Relaxed crystal structures

FeCo6Al5 (P4/mmm), relaxed in r2SCAN:
{"group": "P4/mmm", "cell": {"a": 2.834, "c": 17.006}, "sites": [["Fe", "1a", 0, 0, 0], ["Co", "2h", 0.5, 0.5, 0.081], ["Co", "2h", 0.5, 0.5, 0.2513], ["Co", "2h", 0.5, 0.5, 0.4172], ["Al", "2g", 0, 0, 0.1668], ["Al", "2g", 0, 0, 0.3345], ["Al", "1b", 0, 0, 0.5]]}
